Relaxed structures: Im-3m Mo(110) on Fm-3m BaF2(111)

7 cells of Mo(110) on 3 of BaF2(111), with [1-10] along [10-1]; the film is strained by +2.6% and −2.3% in the plane and +0.1% along its normal. The learned potential PET-MAD placed the film on the substrate, for up to three pairs of terminations. DFT then relaxed up to 6 Å on each side of the interface, with the rest of the substrate held and the rest of the film rigid, and the same atoms of each slab alone.

The interface (Ba18F36Mo42), relaxed in r2SCAN+rVV10:
96
Lattice="4.3524 0 0 -2.1762 11.3079 0 0 0 46.08" pbc="T T F"
F 2.177 3.768 6.583
F 0.001 7.537 6.583
F -2.176 11.306 6.583
Ba 2.173 1.251 7.408
Ba -0.003 5.02 7.408
Ba 2.173 8.79 7.408
F -0.001 2.509 8.316
F 2.175 6.278 8.316
F -0.001 10.048 8.316
F 2.177 1.258 10.053
F 0.001 5.027 10.053
F 2.177 8.797 10.053
Ba -0.005 2.512 10.962
Ba 2.172 6.282 10.962
Ba -0.004 10.051 10.962
F 0 0 11.863
F 2.176 3.769 11.863
F 0 7.539 11.863
F 0 2.513 13.64
F 2.176 6.282 13.64
F 0 10.051 13.64
Ba 0 0 14.529
Ba 2.176 3.769 14.529
Ba 0 7.539 14.529
F 2.176 1.256 15.417
F 0 5.026 15.417
F 2.176 8.795 15.417
F 0 0 17.194
F 2.176 3.769 17.194
F 0 7.539 17.194
Ba 2.176 1.256 18.082
Ba 0 5.026 18.082
Ba 2.176 8.795 18.082
F 0 2.513 18.971
F 2.176 6.282 18.971
F 0 10.051 18.971
F 2.176 1.256 20.748
F 0 5.026 20.748
F 2.176 8.795 20.748
Ba 2.179 6.273 21.642
Ba -0.005 10.049 21.619
Ba 0.005 2.525 21.661
F 4.341 0.013 22.526
F 0.004 7.518 22.517
F 2.184 3.775 22.596
F -0.058 9.99 24.233
F 2.185 6.356 24.328
F 0.024 2.51 24.357
Ba 0.021 0.018 25.177
Ba 0.016 7.511 25.182
Ba 2.206 3.757 25.318
F 0.04 5.114 26.049
F 2.213 1.041 26.157
F 1.226 9.365 26.653
Mo 0.063 5.416 28.367
Mo 2.206 0.689 28.463
Mo 0.061 8.688 28.521
Mo 0.033 2.258 28.623
Mo 2.297 7.022 28.623
Mo 2.252 10.242 28.579
Mo 2.249 3.846 28.689
Mo 0.055 0.606 30.703
Mo 2.23 2.2 30.742
Mo 0.066 3.85 30.746
Mo 2.245 5.464 30.711
Mo 0.072 7.066 30.718
Mo 2.243 8.699 30.706
Mo 0.058 10.298 30.704
Mo 2.234 0.603 32.939
Mo 2.241 3.835 32.948
Mo 0.067 5.456 32.944
Mo 2.244 7.068 32.936
Mo 0.065 8.687 32.936
Mo 2.239 10.294 32.931
Mo 0.06 2.218 32.952
Mo 0.065 0.607 35.18
Mo 2.241 2.222 35.18
Mo 0.064 3.838 35.18
Mo 2.241 5.453 35.18
Mo 0.064 7.069 35.18
Mo 2.241 8.684 35.18
Mo 0.065 10.299 35.18
Mo 2.241 0.603 37.402
Mo 0.065 2.219 37.402
Mo 2.241 3.834 37.402
Mo 0.065 5.45 37.402
Mo 2.241 7.065 37.402
Mo 0.065 8.681 37.402
Mo 2.241 10.296 37.402
Mo 0.063 0.606 39.538
Mo 2.239 2.222 39.538
Mo 0.063 3.837 39.538
Mo 2.239 5.452 39.538
Mo 0.063 7.068 39.538
Mo 2.239 8.683 39.538
Mo 0.063 10.299 39.538

The strained slab of Im-3m Mo(110) alone (Mo42), relaxed in r2SCAN+rVV10:
42
Lattice="4.3524 0 0 -2.1762 11.3079 0 0 0 24" pbc="T T F"
Mo 2.275 0.695 6.511
Mo 0.097 2.308 6.512
Mo 2.274 3.924 6.512
Mo 0.098 5.539 6.511
Mo 2.273 7.154 6.512
Mo 0.099 8.771 6.511
Mo 2.273 10.385 6.512
Mo 0.098 0.685 8.649
Mo 2.275 8.762 8.65
Mo 0.098 10.377 8.65
Mo 2.274 2.301 8.65
Mo 0.098 3.916 8.651
Mo 2.275 5.532 8.65
Mo 0.098 7.147 8.65
Mo 2.274 0.688 10.875
Mo 0.098 2.303 10.875
Mo 2.274 3.919 10.875
Mo 0.098 5.534 10.875
Mo 2.275 7.149 10.875
Mo 0.098 8.765 10.875
Mo 2.275 10.38 10.874
Mo 0.098 0.693 13.108
Mo 2.274 2.308 13.108
Mo 0.098 3.923 13.108
Mo 2.274 5.539 13.108
Mo 0.098 7.154 13.108
Mo 2.274 8.77 13.108
Mo 0.098 10.385 13.108
Mo 2.275 0.689 15.33
Mo 0.099 2.304 15.33
Mo 2.275 3.92 15.33
Mo 0.099 5.535 15.33
Mo 2.275 7.151 15.33
Mo 0.099 8.766 15.33
Mo 2.275 10.381 15.33
Mo 0.097 0.692 17.467
Mo 2.273 2.307 17.467
Mo 0.097 3.922 17.467
Mo 2.273 5.538 17.467
Mo 0.097 7.153 17.467
Mo 2.273 8.769 17.467
Mo 0.097 10.384 17.467
